Relaxed point defects in ThTi2O6 (P-31m)

Each is one defect in a periodic cell, named by the atoms that it adds and removes. Nearby atoms may have rearranged, and its site needn't be the most stable one. Unless it was free, the lattice is the bulk crystal's, which may come from another functional.

One O vacancy (O47Th8Ti16, charge +2), loosely relaxed in r2SCAN:
71
Lattice="0 0 9.9849 5.1111 8.8527 0 -5.1111 8.8527 0" pbc="T T T"
Th -0.002 8.851 0.007
O -0.656 4.392 1.376
O 1.646 6.039 1.379
O -3.447 6.206 1.384
O 4.185 7.278 1.392
O 1.871 8.848 1.416
O 4.194 10.414 1.386
O -3.44 11.524 1.38
O 1.656 11.665 1.38
O -0.634 13.314 1.375
O -0.945 7.233 1.461
O -0.941 10.481 1.456
Ti 0.015 2.892 2.436
Ti 0.104 5.839 2.431
Ti 0.114 11.867 2.429
Ti 2.561 7.392 2.513
Ti 2.567 10.307 2.513
Ti 0.015 14.815 2.461
Ti -2.43 7.186 2.703
Ti -2.425 10.53 2.696
O 0.763 4.376 3.504
O -4.164 7.323 3.544
O -1.874 8.858 3.452
O -4.157 10.389 3.532
O 0.779 13.33 3.509
O -1.569 2.776 3.558
O 0.958 7.187 3.586
O 3.217 8.848 3.599
O 0.964 10.512 3.582
O -1.578 14.911 3.559
O -1.565 5.951 3.667
O -1.559 11.759 3.664
Th 2.514 4.54 5.04
Th 0.05 8.855 5.006
Th 5.079 8.87 5.012
Th 2.538 13.149 5.043
O 1.614 2.822 6.402
O -0.692 4.46 6.398
O 1.568 6.104 6.4
O 4.148 7.215 6.385
O -0.945 7.296 6.43
O -3.269 8.848 6.393
O 1.867 8.859 6.404
O -0.953 10.41 6.43
O 4.132 10.515 6.384
O 1.559 11.61 6.402
O -0.713 13.249 6.399
O 1.623 14.866 6.401
Ti -0.009 2.98 7.477
Ti -0.039 5.931 7.523
Ti -2.587 7.386 7.472
Ti 2.536 7.362 7.478
Ti -2.591 10.311 7.482
Ti 2.53 10.358 7.491
Ti -0.05 11.777 7.517
Ti -0.007 14.727 7.461
O 0.871 1.597 8.552
O 0.692 4.442 8.568
O 3.466 6.034 8.564
O -1.645 6.062 8.58
O 0.92 7.249 8.588
O -1.96 8.85 8.649
O 3.221 8.86 8.58
O 0.911 10.46 8.59
O -1.654 11.639 8.581
O 3.456 11.696 8.564
O 0.669 13.265 8.569
O 0.886 16.089 8.555
Th 4.994 8.837 9.883
Th -2.573 4.477 9.966
Th -2.544 13.25 9.962

One Th vacancy (O48Th7Ti16, charge -4), loosely relaxed in r2SCAN:
71
Lattice="0 0 9.9849 5.1111 8.8527 0 -5.1111 8.8527 0" pbc="T T T"
O -1.014 1.757 1.389
O 1.661 2.876 1.447
O -0.701 4.451 1.419
O -3.449 5.981 1.45
O 1.609 6.017 1.418
O -0.9 7.238 1.42
O 1.796 8.85 1.447
O -3.082 8.855 1.391
O -0.906 10.474 1.422
O 1.605 11.683 1.422
O -0.695 13.251 1.421
O -1.011 15.947 1.388
Ti -0.032 2.912 2.433
Ti -2.57 7.427 2.434
Ti 2.613 7.368 2.432
Ti -2.576 10.282 2.43
Ti 2.604 10.334 2.426
Ti -0.03 14.79 2.428
Ti 0.005 5.905 2.564
Ti -0.002 11.799 2.584
O 0.909 1.574 3.534
O -4.197 7.277 3.531
O 3.297 8.85 3.531
O -1.618 2.805 3.619
O 0.683 4.427 3.599
O -1.617 6.049 3.599
O 0.941 7.229 3.601
O -1.871 8.855 3.623
O 0.933 10.467 3.603
O -1.62 11.665 3.605
O 0.69 13.281 3.601
O -1.617 14.898 3.623
Th 0.001 0.001 4.99
Th -2.548 4.426 4.995
Th 2.551 4.426 4.995
Th 0.003 8.851 4.992
O -0.906 1.573 6.449
O -0.678 4.425 6.376
O 1.619 6.051 6.374
O -0.939 7.231 6.378
O 4.203 7.28 6.447
O -3.29 8.851 6.449
O 1.875 8.855 6.356
O -0.931 10.467 6.375
O -3.487 11.656 6.358
O 1.625 11.664 6.375
O -0.686 13.28 6.377
O 1.616 14.899 6.353
Ti 0.004 5.899 7.407
Ti 0 11.803 7.398
Ti 0.031 2.912 7.549
Ti -2.602 10.34 7.543
Ti 2.57 10.28 7.544
Ti 0.039 14.796 7.547
Ti -2.605 7.365 7.553
Ti 2.575 7.423 7.554
O -1.654 2.872 8.53
O 3.452 5.98 8.53
O -1.794 8.849 8.529
O 0.705 4.454 8.56
O -1.605 6.015 8.559
O -4.097 7.096 8.594
O 0.904 7.236 8.558
O 3.084 8.854 8.589
O 0.907 10.472 8.557
O -4.091 10.612 8.589
O -1.599 11.683 8.56
O 0.698 13.252 8.555
Th 0.006 8.86 9.98
Th -2.548 13.276 9.977
Th 2.552 13.274 9.975

One Ti vacancy (O48Th8Ti15, charge -4), loosely relaxed in r2SCAN:
71
Lattice="0 0 9.9849 5.1111 8.8527 0 -5.1111 8.8527 0" pbc="T T T"
Th -2.538 13.29 0.047
Th 2.54 13.296 0.047
Th 0.003 17.681 0.047
Th -0.003 8.849 0.058
O -0.766 4.553 1.275
O 4.109 10.332 1.273
O -3.336 11.67 1.277
O 1.622 6.011 1.428
O -3.502 6.076 1.405
O 4.157 7.213 1.406
O -0.933 7.292 1.419
O 1.814 8.825 1.417
O -3.268 8.87 1.429
O -0.882 10.441 1.416
O 1.656 11.683 1.428
O -0.656 13.275 1.405
Ti -0.01 5.66 2.488
Ti -2.48 7.43 2.505
Ti 2.47 7.417 2.5
Ti 2.771 10.439 2.485
Ti -2.757 10.459 2.488
Ti 0.01 11.713 2.498
Ti 0 14.756 2.514
O -1.642 6.017 3.561
O 3.48 6.035 3.586
O -4.18 7.249 3.588
O 0.922 7.289 3.576
O -1.815 8.835 3.577
O 3.271 8.847 3.562
O 0.895 10.436 3.574
O -1.628 11.689 3.562
O 0.699 13.278 3.587
O 0.716 4.557 3.725
O -4.076 10.382 3.724
O 3.368 11.616 3.721
Th -0.004 0.043 4.941
Th -2.519 4.4 4.94
Th 2.521 4.406 4.942
Th 0.005 8.856 4.934
O -0.936 1.623 6.432
O 1.62 2.811 6.435
O -0.685 4.429 6.433
O -3.48 6.03 6.399
O 1.63 6.052 6.408
O -0.923 7.235 6.402
O -3.239 8.844 6.408
O 1.873 8.86 6.401
O -0.945 10.468 6.4
O 1.611 11.659 6.409
O -0.7 13.276 6.401
O -0.924 16.099 6.399
Ti -0.001 2.953 7.515
Ti 0.014 5.903 7.494
Ti -2.55 7.368 7.476
Ti 2.566 7.385 7.48
Ti -2.563 10.321 7.495
Ti 2.552 10.337 7.498
Ti -0.01 11.802 7.482
Ti 0.002 14.752 7.463
O 0.712 4.431 8.563
O -1.609 6.049 8.567
O -4.163 7.214 8.561
O 0.947 7.241 8.575
O -1.872 8.844 8.574
O 3.241 8.86 8.567
O -4.19 10.446 8.562
O 0.924 10.469 8.573
O -1.623 11.65 8.57
O 3.473 11.684 8.563
O 0.668 13.277 8.562
O -1.609 14.914 8.563

One Ti vacancy (O48Th8Ti15, charge -3, atomic moments summing to 0.9 μB), loosely relaxed in r2SCAN:
71
Lattice="0 0 9.9849 5.1111 8.8527 0 -5.1111 8.8527 0" pbc="T T T"
Th -2.521 13.289 0.04
Th 2.495 13.299 0.026
Th 0.013 17.655 0.032
Th -0.005 8.851 0.059
O -0.775 4.538 1.265
O 4.1 10.332 1.289
O -3.325 11.688 1.281
O 1.612 6.012 1.419
O -3.506 6.086 1.402
O 4.153 7.197 1.404
O -0.941 7.279 1.413
O 1.839 8.822 1.429
O -3.281 8.877 1.428
O -0.874 10.436 1.424
O 1.665 11.679 1.434
O -0.632 13.269 1.401
Ti -0.038 5.685 2.445
Ti -2.503 7.44 2.516
Ti 2.507 7.386 2.501
Ti 2.753 10.436 2.513
Ti -2.753 10.468 2.479
Ti 0.011 11.72 2.492
Ti 0.017 14.742 2.522
O -1.651 6.019 3.551
O -4.181 7.249 3.591
O 0.928 7.245 3.578
O -1.813 8.839 3.573
O 3.27 8.835 3.568
O 0.917 10.44 3.581
O -1.621 11.7 3.564
O 0.711 13.275 3.589
O -1.631 14.869 3.588
O 0.674 4.567 3.713
O -4.067 10.404 3.723
O 3.386 11.611 3.732
Th 0.011 0.067 4.944
Th -0.002 8.861 4.932
Th -2.52 4.419 4.96
Th 2.532 4.389 4.959
O -0.937 1.625 6.438
O 1.621 2.809 6.436
O -0.68 4.426 6.432
O -3.484 6.033 6.397
O 1.636 6.048 6.406
O -0.92 7.23 6.395
O 4.187 7.257 6.392
O -3.238 8.841 6.413
O 1.865 8.868 6.399
O -0.945 10.461 6.398
O 1.611 11.673 6.412
O -0.708 13.28 6.394
Ti -0.001 2.954 7.526
Ti 0.015 5.898 7.498
Ti -2.538 7.37 7.475
Ti 2.56 7.395 7.473
Ti -2.568 10.319 7.502
Ti 2.551 10.347 7.5
Ti -0.017 11.793 7.476
Ti -0.005 14.76 7.452
O -1.642 2.842 8.568
O 0.724 4.43 8.564
O -1.611 6.037 8.564
O 3.505 6.078 8.562
O -4.159 7.208 8.563
O 0.945 7.246 8.573
O -1.865 8.839 8.578
O 3.24 8.866 8.568
O -4.196 10.435 8.568
O 0.921 10.475 8.578
O -1.627 11.65 8.565
O 0.648 13.281 8.557

One interstitial O atom (O49Th8Ti16, charge -2), loosely relaxed in r2SCAN:
73
Lattice="0 0 9.9849 5.1111 8.8527 0 -5.1111 8.8527 0" pbc="T T T"
O 1.775 8.769 1.29
O -1.033 10.64 1.314
O 1.602 11.67 1.293
O 1.568 2.79 1.391
O -0.809 4.357 1.387
O 1.641 5.887 1.388
O -3.486 6.077 1.44
O -0.925 7.202 1.425
O 4.192 7.262 1.409
O -3.153 8.854 1.406
O 4.185 10.328 1.382
O -0.667 13.357 1.466
Ti 2.503 10.278 2.297
Ti -0.063 2.923 2.416
Ti -0.052 5.826 2.45
Ti 2.494 7.288 2.372
Ti -2.595 10.317 2.542
Ti -0.031 11.849 2.5
Ti -2.499 7.353 2.625
Ti 0.056 14.81 2.55
O 0.839 10.39 3.342
O 0.919 7.135 3.534
O 3.073 8.822 3.521
O 3.421 11.547 3.517
O 0.631 4.339 3.554
O -1.659 5.959 3.593
O 3.49 6.065 3.585
O -4.197 7.345 3.602
O -1.744 8.878 3.558
O -4.216 10.389 3.563
O -1.649 11.73 3.572
O 0.742 13.275 3.592
Th 2.476 4.497 4.992
Th 0.27 8.933 5.008
Th 4.834 8.898 5.003
Th 2.533 12.996 5.153
O 1.293 11.034 5.871
O -1.002 1.866 6.332
O 2.175 8.815 6.329
O -1.027 10.34 6.315
O -0.684 13.198 6.344
O -0.622 4.486 6.42
O 1.628 6.121 6.393
O -0.934 7.294 6.373
O -3.444 8.775 6.367
O -3.476 11.68 6.381
O 1.593 14.813 6.373
O -0.903 16.019 6.425
Ti -2.591 7.327 7.337
Ti -2.582 10.275 7.341
Ti 0.064 11.736 7.371
Ti 0.017 5.952 7.455
Ti 2.556 10.472 7.457
O 1.985 12.425 7.456
Ti -0.061 14.695 7.497
Ti 0.045 3.009 7.635
Ti 2.561 7.456 7.601
O -1.6 6.031 8.535
O 0.893 7.384 8.541
O -1.99 8.774 8.517
O 3.364 8.915 8.54
O 0.897 10.316 8.481
O -4.153 10.441 8.543
O -1.605 11.469 8.488
O 0.822 4.485 8.562
O 3.415 6.074 8.595
O 0.955 15.907 8.597
O -1.397 2.705 8.789
O 0.192 13.231 8.803
Th 2.371 13.294 9.778
Th -4.991 8.795 9.943
Th -2.323 13.11 9.917
Th -0.218 8.903 9.957

One interstitial O atom (O49Th8Ti16, charge -1, atomic moments summing to 0.9 μB), loosely relaxed in r2SCAN:
73
Lattice="0 0 9.9849 5.1111 8.8527 0 -5.1111 8.8527 0" pbc="T T T"
O 1.775 8.769 1.322
O -1.023 10.642 1.349
O 1.592 11.645 1.345
O 1.566 2.8 1.396
O -0.828 4.361 1.379
O 1.65 5.882 1.379
O -3.474 6.079 1.421
O -0.913 7.221 1.391
O -3.159 8.873 1.398
O 4.167 10.33 1.4
O -0.92 16.101 1.404
O -0.638 13.339 1.464
Ti -0.068 2.912 2.42
Ti -0.022 5.834 2.382
Ti 2.524 7.297 2.378
Ti 2.496 10.264 2.357
Ti -2.594 10.342 2.547
Ti -0.025 11.838 2.545
Ti -2.507 7.381 2.559
Ti 0.049 14.794 2.558
O 0.834 10.375 3.425
O 0.586 4.351 3.55
O 0.928 7.11 3.531
O 3.092 8.798 3.54
O 3.426 11.549 3.533
O 0.896 1.558 3.568
O -1.64 6.008 3.568
O -4.18 7.336 3.582
O -1.756 8.88 3.556
O -1.662 11.743 3.587
O 0.767 13.288 3.593
O -1.609 14.9 3.583
Th -2.456 4.317 5.031
Th 2.419 4.503 4.982
Th 0.182 8.796 4.975
Th 4.893 8.88 4.985
O 1.333 11.177 5.874
O -0.98 10.306 6.336
O -0.96 1.796 6.365
O -0.569 4.465 6.413
O 1.603 6.148 6.4
O -0.964 7.234 6.372
O -3.414 8.773 6.37
O 2.065 8.843 6.357
O -3.456 11.662 6.392
O -0.754 13.207 6.366
O 1.56 14.82 6.364
O -0.938 16.044 6.422
Ti -2.577 10.252 7.336
O 1.994 12.365 7.255
Ti -2.605 7.3 7.383
Ti 2.572 10.438 7.439
Ti 0.017 11.746 7.365
Ti 0.018 5.931 7.501
Ti -0.078 14.706 7.468
Ti 0.052 2.99 7.64
Ti 2.546 7.455 7.604
O -1.638 5.981 8.53
O -1.981 8.752 8.523
O 3.343 8.92 8.544
O 0.922 10.383 8.485
O -1.587 11.455 8.505
O 0.83 4.476 8.575
O 3.404 6.068 8.591
O 0.874 7.378 8.554
O -4.139 10.44 8.558
O 0.927 15.931 8.586
O -1.434 2.745 8.767
O 0.264 13.231 8.752
Th -2.32 13.106 9.936
Th 2.366 13.28 9.865
Th -5.009 8.802 9.957
Th -0.187 8.958 9.958

One interstitial Th atom (O48Th9Ti16, charge +4), loosely relaxed in r2SCAN:
73
Lattice="0 0 9.9849 5.1111 8.8527 0 -5.1111 8.8527 0" pbc="T T T"
Th -5.106 8.853 0
Th -0.009 8.937 0.002
O -1.105 10.613 1.268
O 1.601 11.461 1.27
O -0.487 13.372 1.275
O -0.811 4.45 1.393
O 1.661 5.929 1.385
O -3.342 6.123 1.448
O -0.852 7.328 1.392
O 1.861 8.694 1.435
O -3.258 8.96 1.449
O 4.108 10.4 1.449
O -0.832 16.062 1.449
O 1.49 2.908 1.451
Ti 0.003 11.811 2.057
Ti 0.003 5.901 2.294
Ti -0.127 2.903 2.431
Ti 2.662 7.295 2.421
Ti -2.533 7.519 2.431
Ti 2.515 10.209 2.599
Ti -2.634 10.431 2.611
Ti 0.127 14.785 2.613
O 0.76 10.294 3.46
O -1.678 11.907 3.48
O 0.927 13.22 3.476
O 0.872 1.694 3.617
O 1.16 6.865 3.644
O -4.076 7.264 3.62
O 3.21 8.76 3.611
O -1.809 9.048 3.597
O 3.301 11.609 3.601
O -1.484 14.764 3.597
O 0.256 4.421 3.653
O -1.407 6.429 3.653
Th -2.019 4.737 4.993
Th 2.035 4.731 4.99
Th 0.002 8.233 4.987
Th 5.101 8.861 4.987
Th 0.018 11.786 4.987
O -0.256 4.42 6.336
O 1.409 6.427 6.325
O -1.16 6.863 6.33
O -0.869 1.696 6.368
O 4.08 7.253 6.36
O -3.219 8.756 6.364
O 1.821 9.046 6.377
O -3.304 11.612 6.383
O 1.483 14.753 6.383
O -0.762 10.292 6.507
O 1.687 11.904 6.515
O -0.923 13.206 6.496
Ti -2.519 10.21 7.369
Ti 2.637 10.425 7.378
Ti -0.126 14.773 7.367
Ti 0.123 2.906 7.559
Ti -2.664 7.294 7.553
Ti 2.536 7.51 7.552
Ti 0.002 5.903 7.685
Ti -0.003 11.801 7.921
O -1.487 2.9 8.544
O 3.338 6.108 8.528
O -1.865 8.69 8.538
O 3.272 8.95 8.529
O -4.105 10.4 8.533
O 0.833 16.049 8.531
O 0.809 4.454 8.595
O -1.659 5.931 8.591
O 0.852 7.335 8.587
O 1.098 10.591 8.707
O -1.6 11.449 8.703
O 0.485 13.359 8.709
Th -2.479 13.234 9.983
Th 2.481 13.248 9.981

One interstitial Th atom (O48Th9Ti16, charge +5, atomic moments summing to 0.9 μB), loosely relaxed in r2SCAN:
73
Lattice="0 0 9.9849 5.1111 8.8527 0 -5.1111 8.8527 0" pbc="T T T"
O -1.099 10.595 1.258
O 1.61 11.471 1.268
O -0.507 13.373 1.275
O -0.792 4.442 1.388
O 1.654 5.946 1.384
O -0.874 7.311 1.385
O -3.259 8.94 1.443
O 1.501 2.901 1.454
O -3.344 6.085 1.483
O 1.851 8.704 1.451
O 4.111 10.4 1.45
O -0.839 16.063 1.454
Ti 0.001 11.808 2.039
Ti -0.003 5.9 2.29
Ti -0.118 2.904 2.439
Ti 2.648 7.302 2.436
Ti -2.533 7.515 2.458
Ti 2.53 10.224 2.589
Ti -2.633 10.419 2.588
Ti 0.101 14.795 2.598
O 0.755 10.323 3.464
O -1.663 11.894 3.471
O 0.914 13.196 3.479
O 0.883 1.691 3.612
O -4.089 7.258 3.621
O 3.201 8.766 3.614
O -1.811 9.036 3.591
O 3.309 11.61 3.603
O -1.489 14.759 3.601
O 0.247 4.419 3.657
O -1.402 6.432 3.662
O 1.162 6.857 3.65
Th -2.01 4.734 4.992
Th 2.026 4.733 4.992
Th 0.007 8.221 4.992
Th 5.098 8.867 4.992
Th 0.002 11.799 4.991
O -0.245 4.42 6.332
O 1.411 6.431 6.323
O -1.157 6.853 6.323
O -0.88 1.704 6.366
O 4.092 7.25 6.366
O -3.217 8.766 6.363
O 1.822 9.037 6.374
O -3.302 11.617 6.378
O 1.497 14.759 6.389
O -0.749 10.317 6.505
O 1.661 11.892 6.508
O -0.906 13.201 6.503
Ti -2.543 10.225 7.387
Ti 2.63 10.409 7.385
Ti -0.113 14.78 7.386
Ti 0.111 2.911 7.55
Ti -2.66 7.292 7.526
Ti 2.54 7.508 7.539
Ti 0.005 5.907 7.691
Ti -0.006 11.807 7.936
O -1.502 2.904 8.529
O 3.354 6.107 8.523
O -1.829 8.71 8.502
O 3.27 8.951 8.528
O -4.111 10.4 8.529
O 0.854 16.057 8.54
O 0.793 4.449 8.597
O -1.651 5.957 8.599
O 0.873 7.319 8.592
O 1.091 10.581 8.708
O -1.614 11.467 8.704
O 0.499 13.364 8.717
Th 0 8.919 9.981
Th 5.105 8.854 9.981
Th -2.488 13.246 9.982
Th 2.494 13.253 9.98

One interstitial Th atom (O48Th9Ti16, charge +3, atomic moments summing to 0.9 μB), loosely relaxed in r2SCAN:
73
Lattice="0 0 9.9849 5.1111 8.8527 0 -5.1111 8.8527 0" pbc="T T T"
Th -5.103 8.851 0
Th -0.011 8.995 0.002
Th -2.428 13.207 -0.001
O -1.122 10.62 1.284
O 1.604 11.442 1.284
O -0.472 13.383 1.287
O 1.482 2.915 1.446
O -0.838 4.455 1.39
O 1.668 5.904 1.382
O -3.332 6.127 1.44
O -0.835 7.349 1.389
O 1.859 8.683 1.429
O -3.258 8.963 1.44
O 4.105 10.397 1.441
O -0.83 16.06 1.438
Ti 0.005 11.812 2.125
Ti 0.001 5.901 2.281
Ti -0.137 2.901 2.425
Ti 2.667 7.286 2.414
Ti -2.53 7.527 2.425
Ti 2.504 10.207 2.598
Ti -2.631 10.442 2.609
Ti 0.134 14.776 2.61
O 0.772 10.239 3.498
O -1.727 11.92 3.518
O 0.964 13.256 3.513
O 0.85 1.685 3.601
O 0.25 4.42 3.646
O -1.407 6.434 3.646
O 1.164 6.862 3.636
O -4.075 7.286 3.603
O 3.23 8.745 3.593
O -1.819 9.053 3.601
O 3.299 11.6 3.604
O -1.475 14.766 3.599
Th -2.019 4.738 4.994
Th 2.035 4.73 4.99
Th 0 8.234 4.987
Th 5.103 8.86 4.988
Th 0.019 11.788 4.989
O -0.25 4.419 6.344
O 1.408 6.431 6.333
O -1.164 6.86 6.337
O -0.847 1.687 6.386
O 4.076 7.275 6.376
O -3.237 8.743 6.38
O 1.828 9.052 6.374
O -3.301 11.604 6.382
O 1.473 14.758 6.379
O -0.775 10.245 6.471
O 1.739 11.92 6.479
O -0.959 13.24 6.462
Ti -2.508 10.206 7.371
Ti 2.636 10.436 7.378
Ti -0.133 14.767 7.369
Ti 0.136 2.906 7.565
Ti -2.669 7.284 7.557
Ti 2.53 7.522 7.556
Ti 0.002 5.904 7.699
Ti -0.004 11.8 7.856
O -1.479 2.906 8.548
O 3.328 6.114 8.532
O -1.863 8.679 8.543
O 3.273 8.955 8.536
O -4.101 10.399 8.542
O 0.831 16.048 8.54
O 0.835 4.46 8.598
O -1.668 5.905 8.593
O 0.835 7.357 8.588
O 1.115 10.6 8.692
O -1.6 11.427 8.693
O 0.466 13.369 8.694
Th 2.43 13.22 9.981

One interstitial Ti atom (O48Th8Ti17, charge +4), loosely relaxed in r2SCAN:
73
Lattice="0 0 9.9849 5.1111 8.8527 0 -5.1111 8.8527 0" pbc="T T T"
Th -5.107 8.856 0.001
Th -0.003 8.962 0.001
Th -2.466 13.224 0
Th 2.467 13.229 0.003
O -0.769 4.425 1.369
O 1.668 5.974 1.363
O -0.89 7.313 1.368
O -1.042 10.575 1.392
O 1.588 11.52 1.391
O -0.544 13.326 1.389
O 1.597 2.909 1.502
O -3.386 6.019 1.502
O 1.799 8.784 1.497
O -3.265 8.935 1.467
O 4.121 10.41 1.467
O -0.845 16.075 1.465
Ti 0.005 5.903 2.313
Ti -0.001 11.81 2.267
Ti -0.058 2.934 2.442
Ti 2.606 7.337 2.43
Ti -2.537 7.441 2.437
Ti 2.555 10.277 2.635
Ti -2.599 10.359 2.639
Ti 0.053 14.78 2.64
O 0.908 1.676 3.631
O 0.384 4.426 3.613
O -1.46 6.32 3.615
O 1.098 6.969 3.609
O -4.106 7.228 3.634
O 3.204 8.801 3.628
O -1.825 8.954 3.596
O 3.387 11.648 3.597
O -1.553 14.817 3.593
O 0.783 10.474 3.746
O -1.542 11.794 3.744
O 0.759 13.15 3.74
Th -2.161 4.663 4.984
Th 2.169 4.661 4.986
Th 0.001 8.384 4.986
Th 5.108 8.852 4.987
Ti 0.005 11.79 4.989
O -0.785 10.474 6.235
O 1.545 11.793 6.238
O -0.758 13.146 6.24
O 4.108 7.223 6.346
O -0.906 1.679 6.352
O -0.386 4.426 6.371
O 1.46 6.321 6.362
O -1.098 6.969 6.368
O -3.208 8.802 6.351
O 1.833 8.953 6.381
O -3.383 11.653 6.385
O 1.554 14.814 6.384
Ti -2.553 10.277 7.34
Ti 2.601 10.357 7.343
Ti -0.05 14.776 7.339
Ti 0.059 2.935 7.544
Ti -2.606 7.338 7.547
Ti 2.54 7.44 7.544
Ti -0.004 5.905 7.665
Ti 0.001 11.807 7.713
O -1.593 2.906 8.484
O 3.384 6.012 8.474
O -1.802 8.782 8.483
O 3.271 8.933 8.513
O -4.119 10.41 8.514
O 0.846 16.071 8.513
O 0.77 4.429 8.612
O -1.67 5.974 8.614
O 0.891 7.317 8.608
O 1.042 10.57 8.586
O -1.585 11.516 8.59
O 0.547 13.323 8.592

One interstitial Ti atom (O48Th8Ti17, charge +3, atomic moments summing to 0.9 μB), loosely relaxed in r2SCAN:
73
Lattice="0 0 9.9849 5.1111 8.8527 0 -5.1111 8.8527 0" pbc="T T T"
Th -5.106 8.857 0.003
Th -0.005 9.018 0.003
Th -2.415 13.195 0.002
Th 2.416 13.201 0.003
O -0.802 4.433 1.37
O 1.676 5.942 1.365
O -0.867 7.334 1.369
O -1.051 10.602 1.399
O 1.573 11.5 1.398
O -0.516 13.322 1.395
O 1.58 2.914 1.494
O -3.374 6.034 1.49
O 1.802 8.767 1.487
O -3.256 8.944 1.454
O 4.111 10.412 1.455
O -0.844 16.064 1.453
Ti 0.004 5.901 2.299
Ti -0.078 2.93 2.424
Ti 2.616 7.324 2.413
Ti -2.531 7.46 2.419
Ti 0.002 11.809 2.353
Ti 2.529 10.268 2.646
Ti 0.073 14.767 2.647
Ti -2.595 10.387 2.651
O 0.885 1.671 3.613
O 0.365 4.424 3.612
O -1.455 6.336 3.613
O 1.108 6.955 3.608
O -4.098 7.251 3.616
O 3.221 8.783 3.61
O -1.826 8.968 3.596
O 3.376 11.639 3.598
O -1.541 14.812 3.592
O 0.805 10.429 3.738
O -1.591 11.8 3.739
O 0.789 13.19 3.736
Th -2.149 4.67 4.984
Th 2.154 4.668 4.984
Th 0.002 8.375 4.983
Th 5.108 8.851 4.985
Ti 0.004 11.8 4.99
O -0.805 10.427 6.241
O 1.596 11.798 6.242
O -0.79 13.185 6.244
O -0.882 1.672 6.37
O -0.367 4.424 6.374
O 1.454 6.335 6.367
O -1.107 6.955 6.37
O 4.101 7.246 6.365
O -3.223 8.784 6.366
O 1.834 8.964 6.381
O -3.374 11.646 6.386
O 1.541 14.808 6.385
Ti -2.529 10.268 7.328
Ti 2.596 10.384 7.331
Ti -0.07 14.761 7.331
Ti 0.077 2.931 7.561
Ti -2.617 7.324 7.562
Ti 2.534 7.458 7.562
Ti 0 11.803 7.624
Ti -0.002 5.904 7.683
O -1.579 2.911 8.491
O 3.373 6.024 8.485
O -1.806 8.765 8.492
O 3.265 8.941 8.524
O -4.109 10.414 8.525
O 0.844 16.059 8.526
O 0.801 4.436 8.614
O -1.677 5.943 8.613
O 0.869 7.338 8.61
O 1.051 10.594 8.58
O -1.568 11.493 8.584
O 0.519 13.316 8.582

O in place of one Th atom (O49Th7Ti16, charge -2, atomic moments summing to 1.7 μB), loosely relaxed in r2SCAN:
72
Lattice="0 0 9.9849 5.1111 8.8527 0 -5.1111 8.8527 0" pbc="T T T"
Th 2.543 4.431 0.003
O 4.774 8.276 0.475
O 4.246 7.353 1.096
O -1.008 1.768 1.403
O -0.679 4.463 1.383
O -0.896 7.252 1.42
O -3.101 8.857 1.398
O -0.908 10.465 1.386
O 1.605 11.679 1.42
O 1.659 2.874 1.451
O 1.668 6.087 1.471
O 1.839 8.83 1.492
O -0.686 13.32 1.462
O 1.628 14.839 1.471
Ti -0.015 2.913 2.447
Ti -2.566 7.436 2.429
Ti -2.592 10.288 2.434
Ti -0.064 5.848 2.5
Ti 2.62 10.353 2.45
Ti -0.022 11.698 2.499
Ti 2.383 7.407 2.688
Ti 0.116 14.599 2.657
O 0.922 1.606 3.543
O 3.334 8.852 3.545
O -1.591 14.934 3.513
O 0.893 16.138 3.528
O -1.611 2.81 3.624
O 0.678 4.446 3.592
O -1.622 6.029 3.574
O -1.902 8.854 3.62
O 0.918 10.449 3.582
O -1.602 11.644 3.592
O 0.891 7.262 3.683
O 0.731 13.242 3.666
Th -5.063 8.878 5.036
Th -2.584 13.206 5.012
Th -2.449 4.418 5.072
Th -0.101 8.938 5.076
O -0.615 4.386 6.387
O 1.661 6.002 6.388
O -0.916 7.183 6.365
O 1.826 8.844 6.365
O -0.983 10.544 6.389
O -3.511 11.615 6.392
O 1.592 11.67 6.371
O -0.725 13.314 6.386
O 1.62 14.898 6.357
O 4.205 7.309 6.459
O -3.233 8.842 6.453
O 4.175 10.419 6.462
Ti 0.029 5.875 7.417
Ti -0.015 11.846 7.422
Ti -2.571 7.352 7.55
Ti 2.568 7.418 7.531
Ti 2.537 10.289 7.535
Ti 0.027 14.812 7.537
Ti 0.023 2.876 7.601
Ti -2.596 10.323 7.614
O -1.74 8.834 8.538
O 3.424 11.725 8.537
O 0.705 4.42 8.588
O -1.59 5.983 8.55
O 3.476 6.024 8.578
O -4.065 7.083 8.592
O 0.915 7.179 8.569
O 2.996 8.858 8.608
O 0.874 10.5 8.558
O -4.112 10.556 8.621
O -1.622 11.704 8.588
O 0.678 13.269 8.564
Th 0.092 8.827 9.946
Th 2.518 13.295 9.953
